Relaxed structures from a DFT study of interstitial H in amorphous In-Ga oxide (In:Ga = 1:1)

They can include metastable forms and reference structures, such as a clean host or a free molecule. Learned potentials proposed many of the starting structures, and made any amorphous part.

A periodic cell (Ga36HIn36O108, charge +1), relaxed in r2SCAN:
181
Lattice="13.1988 0 0 0 13.1988 0 0 0 13.1988" pbc="T T T"
O 6.284 3.468 0.044
Ga 7.459 12.229 0.084
In 7.013 7.533 0.265
In 4.863 10.018 0.259
O 0.647 3.804 0.42
In 12.243 9.547 0.352
Ga 10.488 12.953 0.371
Ga 6.019 1.634 0.5
Ga 5.069 4.742 0.525
O 9.025 6.896 0.633
O 2.265 6.174 0.671
O 2.985 9.047 0.684
O 11.81 11.705 0.821
O 1.552 11.892 1.066
O 10.975 3.478 1.228
O 12.952 1.15 1.283
In 8.933 2.878 1.278
In 12.413 5.006 1.257
O 6.565 9.232 1.365
O 5.837 6.112 1.525
O 9.787 0.927 1.596
O 4.773 0.935 1.723
O 4.044 11.149 1.724
Ga 13.17 12.567 1.714
O 3.863 4.023 1.8
O 12.02 6.931 1.817
O 0.523 9.409 1.848
Ga 10.194 7.461 1.918
O 10.651 9.249 1.899
Ga 2.316 10.3 1.922
O 7.113 12.201 1.884
O 7.216 1.962 2.116
Ga 11.915 2.306 2.296
Ga 3.991 2.321 2.6
In 2.869 5.875 2.635
O 8.31 4.22 2.874
Ga 13.18 7.984 2.915
In 5.255 12.286 2.898
O 12.964 3.73 3.027
Ga 6.962 9.291 3.111
In 8.348 0.281 3.158
O 2.372 1.792 3.315
Ga 5.887 6.288 3.397
O 1.105 6.688 3.507
O 12.977 12.312 3.495
O 9.855 6.828 3.602
O 4.236 7.114 3.6
Ga 6.916 3.104 3.663
In 10.616 10.285 3.692
O 9.981 12.263 3.695
O 11.365 1.612 3.835
Ga 1.281 3.198 3.847
O 7.092 7.582 3.809
O 2.408 10.128 3.777
O 5.13 2.528 4.049
Ga 9.331 5.123 4.06
O 8.556 9.736 4.144
O 5.693 10.18 4.092
O 2.527 4.507 4.241
O 12.47 8.998 4.288
Ga 11.489 13.043 4.437
O 6.132 4.827 4.543
O 8.037 1.923 4.627
O 6.987 12.528 4.6
O 4.242 12.909 4.625
In 4.016 8.972 4.715
In 0.651 10.806 4.711
O 10.539 4.23 5.085
In 2.505 0.766 5.202
In 8.743 7.802 5.207
O 0.809 2.308 5.448
In 4.275 3.78 5.507
In 1.403 6.19 5.549
O 11.63 11.058 5.472
In 11.923 2.666 5.58
O 8.483 5.788 5.701
In 7.445 10.745 5.716
O 2.564 7.968 5.791
Ga 5.643 13.072 5.774
O 1.36 12.445 5.887
O 11.517 0.542 6.126
O 0.01 4.691 6.317
Ga 7.767 1.883 6.441
Ga 6.883 5.228 6.53
O 10.263 8.296 6.519
In 12.148 9.036 6.474
O 3.241 2.183 6.606
O 5.998 1.38 6.714
O 2.898 5.051 6.713
O 5.478 6.729 6.655
O 4.978 9.533 6.654
Ga 9.745 4.357 6.765
O 7.64 8.834 6.839
O 0.797 10.084 6.753
O 8.09 3.597 6.934
O 5.494 4.164 7.15
O 0.242 7.41 7.073
O 9.023 11.28 7.166
O 6.284 11.834 7.16
In 1.547 3.38 7.269
In 10.983 12.12 7.26
O 11.012 3.066 7.429
Ga 1.924 8.688 7.38
O 3.711 12.581 7.396
Ga 6.008 8.251 7.521
Ga 1.881 11.704 7.482
O 8.77 0.889 7.622
Ga 4.043 6.099 7.699
Ga 4.675 10.986 7.809
In 12.36 5.778 7.969
O 10.284 5.558 8.057
O 2.921 10.231 8.107
In 4.505 1.203 8.245
In 9.367 9.324 8.171
O 11.444 10.211 8.23
Ga 10.223 1.779 8.429
O 7.262 5.607 8.437
O 2.932 7.442 8.41
In 7.835 12.402 8.662
O 0.98 4.837 8.83
O 11.289 0.324 8.888
O 1.07 2.147 8.996
Ga 5.868 4.219 9
O 0.933 12.149 9.031
Ga 8.855 6.119 9.121
O 4.438 2.977 9.243
O 5.837 8.18 9.35
O 4.572 5.54 9.395
O 6.267 0.373 9.627
O 9.355 7.805 9.611
O 1.133 9.073 9.566
O 8.256 10.487 9.692
O 4.977 10.809 9.705
Ga 1.509 0.548 9.829
O 12.515 6.849 9.826
In 1.485 6.876 9.761
In 12.842 10.481 9.767
O 3.347 0.559 9.973
O 9.606 2.499 10.002
Ga 0.772 3.642 10.207
In 3.07 9.733 10.197
O 6.795 3.431 10.431
O 8.898 13.027 10.418
Ga 10.727 13.194 10.608
In 6.608 9.615 10.678
In 7.786 1.571 10.79
O 11.254 11.422 10.813
O 8.996 5.431 10.876
In 4.923 6.87 10.879
O 12.386 3.164 11.024
In 4.861 12.631 11.02
In 3.968 2.678 11.186
O 2.943 7.769 11.216
In 10.481 3.891 11.343
O 1.069 5.525 11.388
O 1.921 2.979 11.538
In 9.552 10.359 11.467
O 1.014 0.297 11.643
Ga 12.692 6.592 11.641
In 9.674 7.262 11.794
O 3.22 11.211 11.75
Ga 7.424 4.432 11.851
O 0.263 10.795 11.948
O 8.132 8.803 11.975
O 10.982 8.885 12.023
H 12.688 11.407 11.956
O 6.456 5.981 12.082
O 5.418 8.52 12.118
O 11.216 0.804 12.191
O 4.821 1.176 12.245
O 3.906 4.649 12.239
O 6.17 11.33 12.243
O 11.332 5.675 12.423
Ga 1.699 11.963 12.432
O 8.82 3.374 12.495
In 0.006 1.959 12.559
O 0.304 7.95 12.589
Ga 2.06 4.623 12.721
O 7.42 0.811 12.758
Ga 2.099 7.779 12.948
O 9.196 11.712 13.019

A periodic cell (Ga36HIn36O108, charge +1), relaxed in HSE06:
181
Lattice="13.1988 0 0 0 13.1988 0 0 0 13.1988" pbc="T T T"
O 6.257 3.47 0.035
Ga 7.445 12.246 0.064
In 7.018 7.521 0.262
In 4.889 10.003 0.28
O 0.624 3.806 0.397
In 12.248 9.543 0.355
Ga 10.473 12.939 0.363
Ga 6.007 1.642 0.493
Ga 5.047 4.734 0.544
O 9.029 6.92 0.634
O 2.281 6.177 0.678
O 2.996 9.057 0.664
O 11.801 11.697 0.808
O 1.539 11.878 1.044
In 12.394 5 1.232
O 12.963 1.138 1.261
In 8.957 2.862 1.306
O 10.993 3.455 1.262
O 6.568 9.204 1.376
O 5.85 6.098 1.524
O 9.736 0.891 1.579
O 4.759 0.971 1.728
O 4.046 11.152 1.71
Ga 13.162 12.555 1.698
O 3.86 4.043 1.839
O 12.023 6.905 1.84
O 0.529 9.39 1.833
Ga 10.202 7.453 1.928
O 10.677 9.233 1.921
Ga 2.317 10.296 1.904
O 7.074 12.228 1.861
O 7.212 1.975 2.109
Ga 11.999 2.322 2.304
Ga 3.985 2.343 2.629
In 2.861 5.886 2.649
O 8.342 4.188 2.908
Ga 13.18 7.982 2.918
In 5.227 12.311 2.875
O 13.015 3.747 3.009
In 8.325 0.261 3.145
Ga 6.949 9.27 3.125
O 2.375 1.822 3.368
Ga 5.891 6.281 3.397
O 1.123 6.713 3.529
O 12.961 12.277 3.474
O 9.85 6.814 3.605
O 4.244 7.115 3.592
Ga 6.923 3.095 3.668
In 10.605 10.279 3.693
O 9.967 12.25 3.674
O 11.418 1.59 3.812
O 7.099 7.569 3.818
O 2.408 10.121 3.759
Ga 1.287 3.23 3.905
O 5.13 2.555 4.065
Ga 9.351 5.11 4.084
O 8.551 9.724 4.146
O 5.679 10.153 4.095
O 2.54 4.531 4.269
O 12.485 9.014 4.283
Ga 11.479 13.017 4.41
O 8.013 1.883 4.625
O 6.148 4.831 4.551
O 6.984 12.496 4.592
O 4.254 12.929 4.613
In 4.009 8.968 4.71
In 0.665 10.809 4.695
O 10.562 4.207 5.099
In 2.527 0.779 5.221
In 8.748 7.794 5.207
O 0.783 2.34 5.487
In 4.288 3.794 5.531
O 11.61 11.058 5.457
In 11.893 2.6 5.594
In 1.423 6.212 5.564
O 8.506 5.788 5.713
In 7.458 10.738 5.713
O 2.575 7.976 5.804
Ga 5.65 13.049 5.771
O 1.384 12.45 5.859
O 11.482 0.513 6.1
O 0.045 4.756 6.339
Ga 7.756 1.876 6.44
Ga 6.904 5.216 6.54
O 10.262 8.329 6.503
In 12.148 9.059 6.456
O 3.231 2.201 6.614
O 5.995 1.352 6.718
O 2.918 5.055 6.734
O 5.492 6.715 6.691
O 4.964 9.523 6.664
O 0.803 10.102 6.729
Ga 9.77 4.346 6.775
O 7.643 8.838 6.829
O 8.113 3.588 6.904
O 0.242 7.458 7.076
O 5.525 4.142 7.16
O 9.015 11.277 7.174
O 6.285 11.811 7.152
In 10.964 12.111 7.249
In 1.538 3.412 7.275
O 10.999 3.027 7.431
Ga 1.915 8.698 7.384
O 3.718 12.582 7.388
Ga 6.015 8.257 7.515
Ga 1.881 11.709 7.463
O 8.742 0.89 7.638
Ga 4.047 6.109 7.721
Ga 4.67 10.981 7.809
In 12.385 5.824 7.972
O 10.321 5.546 8.059
O 2.91 10.241 8.108
In 4.505 1.212 8.24
In 9.37 9.325 8.166
O 11.452 10.223 8.212
O 7.299 5.586 8.436
O 2.918 7.441 8.416
Ga 10.194 1.767 8.451
In 7.822 12.389 8.659
O 0.971 4.845 8.85
O 11.255 0.303 8.88
O 1.057 2.159 8.983
Ga 5.888 4.221 9.012
O 0.925 12.167 9.002
Ga 8.886 6.119 9.117
O 4.486 2.96 9.278
O 5.867 8.193 9.347
O 4.598 5.547 9.407
O 6.254 0.35 9.625
O 9.377 7.809 9.593
O 1.131 9.094 9.568
O 8.256 10.483 9.697
In 12.845 10.503 9.741
O 4.964 10.801 9.705
Ga 1.503 0.559 9.81
In 1.494 6.893 9.78
O 12.541 6.864 9.834
O 3.338 0.567 9.951
O 9.597 2.485 10.032
Ga 0.747 3.636 10.201
In 3.053 9.753 10.196
O 6.842 3.437 10.43
O 8.878 13.03 10.398
Ga 10.703 13.167 10.602
In 6.607 9.63 10.68
In 7.755 1.554 10.763
O 11.233 11.396 10.789
O 9.024 5.446 10.871
In 4.955 6.905 10.858
O 12.366 3.176 11.035
In 4.837 12.631 11.013
In 3.934 2.663 11.194
O 2.962 7.787 11.21
In 10.461 3.897 11.348
O 1.08 5.551 11.398
O 1.897 2.982 11.522
In 9.549 10.335 11.472
O 1.008 0.31 11.623
Ga 12.699 6.601 11.646
O 3.186 11.239 11.71
In 9.671 7.259 11.8
Ga 7.409 4.422 11.878
O 0.241 10.808 11.927
H 12.657 11.401 11.934
O 8.13 8.791 11.958
O 6.457 5.987 12.071
O 5.434 8.529 12.119
O 10.966 8.874 12.059
O 11.213 0.77 12.179
O 4.8 1.167 12.238
O 6.149 11.333 12.244
O 3.883 4.597 12.271
O 11.345 5.679 12.426
Ga 1.673 11.971 12.412
In 13.192 1.955 12.542
O 8.835 3.449 12.557
O 0.315 7.956 12.59
O 7.395 0.822 12.732
Ga 2.045 4.626 12.722
Ga 2.11 7.776 12.944
O 9.174 11.712 12.992

A periodic cell (Ga36HIn36O108, charge +1), relaxed in r2SCAN:
181
Lattice="13.1988 0 0 0 13.1988 0 0 0 13.1988" pbc="T T T"
O 6.337 3.485 0.092
Ga 7.419 12.229 0.116
In 12.397 9.403 0.208
In 4.852 10.016 0.248
In 7.02 7.546 0.263
Ga 10.33 13.14 0.322
O 0.645 3.834 0.425
Ga 6.035 1.644 0.522
Ga 5.083 4.739 0.535
O 9.044 6.928 0.619
O 11.85 11.876 0.565
O 2.368 6.147 0.65
O 2.987 9.031 0.676
O 1.528 11.889 1.046
O 12.929 1.199 1.285
In 8.868 2.97 1.291
O 10.917 3.541 1.294
In 12.406 5.01 1.298
O 6.562 9.243 1.369
O 5.842 6.124 1.528
O 4.776 0.934 1.726
O 9.81 1.032 1.665
O 4.022 11.158 1.699
Ga 0.02 12.647 1.707
O 3.883 4.016 1.818
O 12.015 6.945 1.821
O 10.725 9.303 1.839
O 0.531 9.389 1.826
Ga 10.206 7.524 1.9
Ga 2.307 10.295 1.902
O 7.098 12.216 1.918
O 7.21 1.978 2.149
Ga 11.83 2.31 2.306
Ga 3.99 2.312 2.611
In 2.873 5.864 2.641
O 8.263 4.276 2.89
Ga 13.173 7.991 2.921
In 5.229 12.264 2.907
O 12.94 3.711 3.035
Ga 6.943 9.309 3.122
In 8.324 0.308 3.189
O 2.364 1.769 3.311
Ga 5.883 6.302 3.402
O 12.835 12.186 3.403
O 1.096 6.682 3.494
O 9.841 6.88 3.585
O 4.225 7.113 3.614
Ga 6.897 3.127 3.691
In 10.637 10.283 3.676
O 9.954 12.26 3.678
Ga 1.266 3.176 3.837
O 7.071 7.606 3.835
O 2.396 10.137 3.758
O 11.407 1.578 3.866
Ga 9.328 5.169 4.048
O 5.119 2.524 4.067
O 8.561 9.75 4.135
O 5.658 10.207 4.071
O 2.508 4.49 4.231
O 12.461 9.002 4.296
Ga 11.451 13.012 4.476
O 8.031 1.947 4.641
O 6.113 4.836 4.553
O 7.003 12.54 4.639
O 4.243 12.905 4.633
In 3.999 8.979 4.72
In 0.639 10.793 4.695
O 10.524 4.237 5.056
In 2.514 0.764 5.218
In 8.74 7.831 5.218
O 0.811 2.292 5.448
In 4.261 3.787 5.506
In 1.393 6.197 5.546
O 11.623 11.072 5.486
In 11.927 2.677 5.581
O 8.479 5.812 5.697
In 7.524 10.79 5.736
O 2.529 7.99 5.79
Ga 5.633 13.052 5.799
O 1.339 12.443 5.864
O 11.503 0.535 6.155
O 0 4.675 6.296
Ga 7.74 1.892 6.452
Ga 6.874 5.239 6.534
O 10.26 8.34 6.532
In 12.153 9.049 6.52
O 3.24 2.186 6.611
O 5.979 1.375 6.724
Ga 9.729 4.37 6.737
O 2.894 5.06 6.695
O 5.492 6.74 6.654
O 4.949 9.531 6.655
O 0.797 10.087 6.731
O 7.646 8.874 6.842
O 8.072 3.614 6.915
O 0.223 7.393 7.072
O 5.473 4.183 7.156
O 9.061 11.305 7.203
O 6.287 11.818 7.176
In 1.546 3.372 7.26
In 11.048 12.107 7.322
O 10.991 3.078 7.411
Ga 1.909 8.692 7.409
O 3.699 12.583 7.39
Ga 6.012 8.274 7.506
Ga 1.84 11.692 7.479
O 8.74 0.907 7.636
Ga 4.056 6.089 7.688
Ga 4.662 10.982 7.817
O 10.273 5.567 8.032
In 12.355 5.746 7.957
O 2.908 10.246 8.118
In 9.382 9.343 8.205
In 4.486 1.196 8.255
O 11.479 10.219 8.319
Ga 10.202 1.792 8.414
O 7.256 5.593 8.445
O 2.948 7.43 8.394
In 7.831 12.414 8.679
O 0.99 4.813 8.802
O 11.286 0.359 8.904
O 1.085 2.131 8.999
Ga 5.856 4.215 9.007
O 0.917 12.131 9.044
Ga 8.852 6.109 9.116
O 4.426 2.974 9.245
O 5.894 8.182 9.337
O 4.567 5.541 9.399
O 1.108 9.033 9.479
O 6.253 0.371 9.637
O 9.346 7.795 9.609
In 1.494 6.863 9.738
O 8.273 10.508 9.716
O 4.971 10.798 9.708
Ga 1.487 0.526 9.847
O 12.521 6.764 9.835
O 3.332 0.563 10.001
O 9.581 2.51 9.986
In 12.829 10.471 9.964
Ga 0.808 3.63 10.202
In 2.997 9.761 10.214
O 6.775 3.433 10.448
O 8.88 13.045 10.444
Ga 10.71 0.04 10.611
In 6.617 9.631 10.674
In 7.757 1.578 10.81
In 4.952 6.904 10.841
O 9.001 5.428 10.875
O 11.236 11.496 10.926
O 12.408 3.176 11.015
In 4.843 12.615 11.025
In 3.967 2.634 11.186
O 2.95 7.769 11.194
In 10.482 3.859 11.339
O 1.145 5.438 11.337
In 9.553 10.395 11.518
O 0.938 0.236 11.644
O 1.915 2.911 11.566
Ga 12.73 6.412 11.622
Ga 7.434 4.45 11.841
In 9.691 7.27 11.771
O 3.234 11.224 11.754
O 8.15 8.83 11.983
O 11.005 8.89 11.956
O 0.413 10.52 11.96
O 6.452 5.99 12.08
O 5.433 8.525 12.112
O 11.134 0.934 12.179
O 4.892 1.173 12.236
O 3.929 4.565 12.251
O 6.171 11.334 12.252
O 11.324 5.62 12.435
Ga 1.608 11.846 12.383
O 8.817 3.369 12.487
In 0.044 1.979 12.551
O 0.333 7.743 12.607
Ga 2.097 4.588 12.736
O 7.467 0.821 12.809
H 12.14 11.872 12.822
Ga 2.146 7.742 12.93
O 9.18 11.752 13.089

A periodic cell (Ga36HIn36O108, charge +1), relaxed in HSE06:
181
Lattice="13.1988 0 0 0 13.1988 0 0 0 13.1988" pbc="T T T"
O 6.297 3.483 0.073
Ga 7.395 12.242 0.1
In 12.407 9.383 0.197
In 7.024 7.532 0.264
In 4.878 9.989 0.273
Ga 10.311 13.124 0.316
O 0.62 3.833 0.399
Ga 6.015 1.65 0.517
Ga 5.057 4.728 0.558
O 9.045 6.945 0.622
O 11.827 11.878 0.577
O 2.364 6.143 0.659
O 2.996 9.031 0.658
O 1.5 11.877 1.023
O 12.948 1.193 1.264
In 8.902 2.943 1.329
O 10.945 3.509 1.324
In 12.386 5.008 1.262
O 6.57 9.215 1.378
O 5.856 6.108 1.531
O 3.994 11.182 1.638
O 4.759 0.962 1.734
O 9.744 0.983 1.655
Ga 0.006 12.641 1.699
O 12.014 6.923 1.839
O 0.532 9.362 1.8
O 3.871 4.031 1.852
Ga 10.209 7.518 1.909
O 10.736 9.289 1.863
Ga 2.296 10.292 1.872
O 7.047 12.236 1.9
O 7.199 1.995 2.14
Ga 11.936 2.339 2.323
Ga 3.986 2.329 2.639
In 2.859 5.872 2.653
O 8.302 4.242 2.925
Ga 13.171 7.989 2.921
In 5.179 12.255 2.88
O 13.002 3.74 3.018
Ga 6.914 9.311 3.144
In 8.29 0.283 3.176
O 2.37 1.798 3.367
Ga 5.883 6.304 3.406
O 12.83 12.18 3.394
O 1.111 6.707 3.516
O 9.824 6.874 3.587
O 4.224 7.113 3.598
Ga 6.905 3.121 3.695
O 2.379 10.142 3.728
In 10.63 10.281 3.673
O 9.936 12.247 3.678
O 11.454 1.568 3.842
Ga 1.279 3.208 3.9
O 7.052 7.618 3.863
O 5.571 10.206 3.988
O 5.118 2.559 4.082
Ga 9.348 5.161 4.074
O 8.547 9.75 4.143
O 2.523 4.517 4.262
O 12.47 9.02 4.286
Ga 11.438 13 4.45
O 8.002 1.903 4.636
O 6.133 4.847 4.559
O 4.264 12.925 4.619
In 3.978 8.983 4.695
In 0.646 10.808 4.682
O 7.022 12.491 4.652
O 10.551 4.223 5.073
In 2.543 0.774 5.238
In 8.737 7.83 5.22
O 0.789 2.322 5.488
In 4.276 3.801 5.531
O 11.616 11.075 5.474
In 11.902 2.618 5.602
In 1.415 6.213 5.558
O 8.502 5.819 5.711
O 2.545 7.994 5.795
In 7.621 10.816 5.769
O 1.371 12.449 5.846
Ga 5.647 13.011 5.798
O 11.478 0.514 6.131
O 0.035 4.732 6.315
Ga 7.728 1.882 6.449
Ga 6.896 5.23 6.541
O 10.259 8.381 6.512
In 12.157 9.068 6.497
O 3.233 2.202 6.62
O 4.946 9.528 6.638
O 5.978 1.336 6.724
Ga 9.753 4.359 6.748
O 2.918 5.066 6.718
O 5.514 6.729 6.689
O 0.808 10.1 6.706
O 7.662 8.894 6.841
O 8.094 3.606 6.874
O 0.228 7.436 7.07
O 5.507 4.161 7.163
O 9.09 11.315 7.241
O 6.31 11.789 7.18
In 1.543 3.4 7.269
In 11.067 12.105 7.321
O 10.976 3.041 7.417
Ga 1.906 8.699 7.402
O 3.724 12.579 7.376
Ga 6.023 8.29 7.489
Ga 1.85 11.692 7.464
O 8.71 0.912 7.657
Ga 4.065 6.104 7.708
Ga 4.669 10.971 7.809
O 10.312 5.556 8.033
In 12.383 5.788 7.956
O 2.907 10.248 8.108
In 9.402 9.341 8.214
In 4.494 1.2 8.25
O 11.503 10.222 8.298
Ga 10.171 1.784 8.441
O 7.297 5.567 8.445
O 2.934 7.431 8.397
In 7.823 12.405 8.692
O 0.983 4.822 8.817
O 11.257 0.346 8.903
O 1.072 2.146 8.99
Ga 5.878 4.216 9.017
O 0.912 12.149 9.013
Ga 8.885 6.103 9.115
O 4.476 2.955 9.275
O 5.906 8.2 9.325
O 4.596 5.548 9.406
O 1.118 9.057 9.499
O 6.238 0.35 9.643
O 9.371 7.792 9.597
O 8.271 10.5 9.722
O 4.961 10.79 9.704
Ga 1.483 0.538 9.826
O 12.549 6.784 9.834
In 1.504 6.882 9.756
In 12.835 10.49 9.945
O 3.325 0.568 9.972
O 9.567 2.501 10.018
Ga 0.784 3.631 10.2
In 3.004 9.764 10.2
O 6.817 3.439 10.45
O 8.86 13.054 10.432
Ga 10.687 0.006 10.607
In 6.612 9.641 10.673
In 7.725 1.563 10.791
In 4.985 6.925 10.823
O 9.03 5.436 10.873
O 11.191 11.454 10.874
O 12.387 3.184 11.026
In 4.813 12.613 11.022
In 3.941 2.625 11.192
O 2.973 7.772 11.187
O 1.147 5.452 11.338
In 10.463 3.859 11.351
O 1.897 2.913 11.55
In 9.543 10.366 11.532
O 0.932 0.25 11.619
Ga 12.734 6.419 11.616
O 3.185 11.243 11.698
In 9.679 7.262 11.777
Ga 7.418 4.437 11.875
O 8.141 8.812 11.967
O 10.98 8.868 12.002
O 0.343 10.565 11.959
O 6.462 5.999 12.069
O 5.444 8.53 12.108
O 11.129 0.892 12.171
O 4.856 1.161 12.235
O 3.905 4.528 12.281
O 6.143 11.331 12.253
O 11.342 5.619 12.437
Ga 1.581 11.856 12.362
In 0.034 1.973 12.532
O 8.831 3.439 12.555
O 0.352 7.751 12.587
Ga 2.08 4.588 12.735
O 7.431 0.828 12.784
H 12.141 11.85 12.847
Ga 2.163 7.73 12.923
O 9.149 11.75 13.063

A periodic cell (Ga36HIn36O108, charge +1), relaxed in r2SCAN:
181
Lattice="13.1988 0 0 0 13.1988 0 0 0 13.1988" pbc="T T T"
O 6.336 3.483 0.059
Ga 7.422 12.232 0.091
In 12.353 9.632 0.208
In 7.035 7.551 0.267
In 4.872 10.037 0.267
Ga 6.036 1.65 0.516
Ga 5.138 4.78 0.528
Ga 10.413 12.822 0.494
O 0.875 3.953 0.578
O 2.477 6.277 0.634
O 9.047 6.886 0.618
O 2.988 9.125 0.658
O 11.832 11.718 0.863
O 1.55 11.919 1.034
O 12.945 1.177 1.248
O 10.971 3.48 1.172
In 8.901 2.921 1.268
In 12.426 4.99 1.305
O 6.585 9.259 1.365
O 5.889 6.138 1.538
O 9.824 0.97 1.569
O 4.777 0.968 1.725
O 4.058 11.182 1.729
Ga 0.003 12.596 1.725
O 3.899 4.052 1.773
O 10.696 9.264 1.839
O 0.535 9.439 1.821
O 12.022 6.905 1.852
Ga 10.222 7.487 1.886
Ga 2.318 10.348 1.913
O 7.111 12.236 1.899
O 7.23 1.972 2.14
Ga 11.807 2.254 2.263
Ga 3.988 2.356 2.595
In 2.877 5.89 2.629
O 8.316 4.236 2.877
Ga 13.182 8.016 2.876
In 5.252 12.314 2.91
O 12.894 3.672 3.021
Ga 6.957 9.315 3.117
In 8.346 0.306 3.184
O 2.363 1.809 3.291
Ga 5.893 6.313 3.41
O 1.107 6.707 3.477
O 13.027 12.381 3.51
O 9.835 6.87 3.579
O 4.237 7.124 3.613
In 10.618 10.27 3.639
O 10.002 12.262 3.583
Ga 6.917 3.128 3.682
O 11.305 1.587 3.829
Ga 1.245 3.2 3.821
O 7.082 7.615 3.833
O 2.417 10.16 3.768
O 5.123 2.552 4.049
Ga 9.339 5.163 4.046
O 8.557 9.763 4.138
O 5.689 10.199 4.107
O 2.501 4.504 4.21
O 12.476 9.018 4.27
Ga 11.479 13.013 4.439
O 6.144 4.841 4.541
O 8.028 1.939 4.648
O 6.981 12.55 4.617
O 4.225 12.933 4.628
In 4.002 8.985 4.729
In 0.659 10.821 4.7
O 10.535 4.243 5.066
In 2.473 0.776 5.189
In 8.743 7.83 5.206
O 0.781 2.308 5.427
O 11.611 11.092 5.419
In 4.251 3.778 5.511
In 1.395 6.21 5.533
In 11.893 2.655 5.553
O 8.49 5.808 5.693
In 7.437 10.754 5.719
O 2.53 7.998 5.795
Ga 5.618 13.08 5.786
O 1.333 12.468 5.908
O 11.46 0.54 6.122
O 0.008 4.694 6.309
Ga 7.73 1.899 6.461
Ga 6.878 5.251 6.51
O 10.259 8.327 6.514
In 12.152 9.044 6.466
O 3.205 2.189 6.606
O 5.484 6.741 6.649
O 5.961 1.397 6.717
Ga 9.734 4.369 6.741
O 2.889 5.053 6.694
O 4.961 9.537 6.667
O 0.789 10.099 6.723
O 7.637 8.852 6.843
O 8.077 3.617 6.927
O 5.487 4.189 7.134
O 0.216 7.402 7.054
O 9.014 11.301 7.175
O 6.258 11.836 7.157
In 1.517 3.384 7.266
In 11.002 12.086 7.253
O 10.987 3.062 7.414
Ga 1.891 8.698 7.414
O 3.692 12.588 7.41
Ga 6.005 8.262 7.526
Ga 1.844 11.712 7.5
O 8.704 0.925 7.681
Ga 4.047 6.093 7.686
Ga 4.648 10.985 7.825
O 10.286 5.562 8.031
In 12.357 5.779 7.96
O 2.899 10.25 8.12
In 9.375 9.339 8.184
O 11.475 10.206 8.233
In 4.464 1.203 8.254
Ga 10.206 1.78 8.42
O 7.274 5.608 8.432
O 2.926 7.415 8.384
In 7.774 12.391 8.658
O 0.96 4.818 8.838
O 11.247 0.298 8.865
O 1.046 2.16 9.034
Ga 5.885 4.241 8.978
Ga 8.872 6.117 9.113
O 0.919 12.144 9.071
O 4.456 2.994 9.22
O 4.582 5.548 9.391
O 5.852 8.164 9.351
O 1.098 9.025 9.431
O 6.215 0.387 9.628
O 9.373 7.798 9.61
In 1.486 6.873 9.745
O 8.222 10.475 9.686
O 4.956 10.811 9.711
Ga 1.465 0.549 9.864
O 12.512 6.795 9.853
In 12.817 10.449 9.895
O 3.304 0.606 10.007
O 9.689 2.404 10.08
Ga 0.792 3.645 10.244
In 2.959 9.798 10.223
O 6.8 3.444 10.428
O 8.775 12.997 10.45
Ga 10.58 13.071 10.502
In 6.57 9.618 10.671
In 7.744 1.578 10.798
O 11.129 11.349 10.756
O 9.055 5.392 10.857
In 4.92 6.877 10.886
In 4.811 12.641 11.026
In 4.074 2.73 11.178
O 12.498 3.113 11.223
O 2.926 7.815 11.189
In 10.553 3.838 11.404
O 1.12 5.498 11.377
In 9.514 10.283 11.493
O 2.028 3.027 11.577
O 0.893 0.299 11.685
Ga 12.719 6.537 11.66
O 3.206 11.281 11.732
Ga 7.476 4.457 11.823
In 9.698 7.227 11.786
O 0.435 10.533 11.867
O 8.116 8.761 11.953
O 10.997 8.844 12.009
H 12.12 0.157 12.127
O 6.504 5.996 12.073
O 5.415 8.514 12.137
O 11.223 0.549 12.157
O 4.865 1.207 12.241
O 4.015 4.713 12.2
O 6.151 11.342 12.244
Ga 1.568 11.865 12.377
O 8.833 3.354 12.476
O 11.371 5.615 12.453
In 0.435 2.138 12.738
Ga 2.198 4.754 12.727
O 0.307 7.844 12.665
O 7.444 0.82 12.785
Ga 2.118 7.855 12.93
O 9.146 11.65 13.056
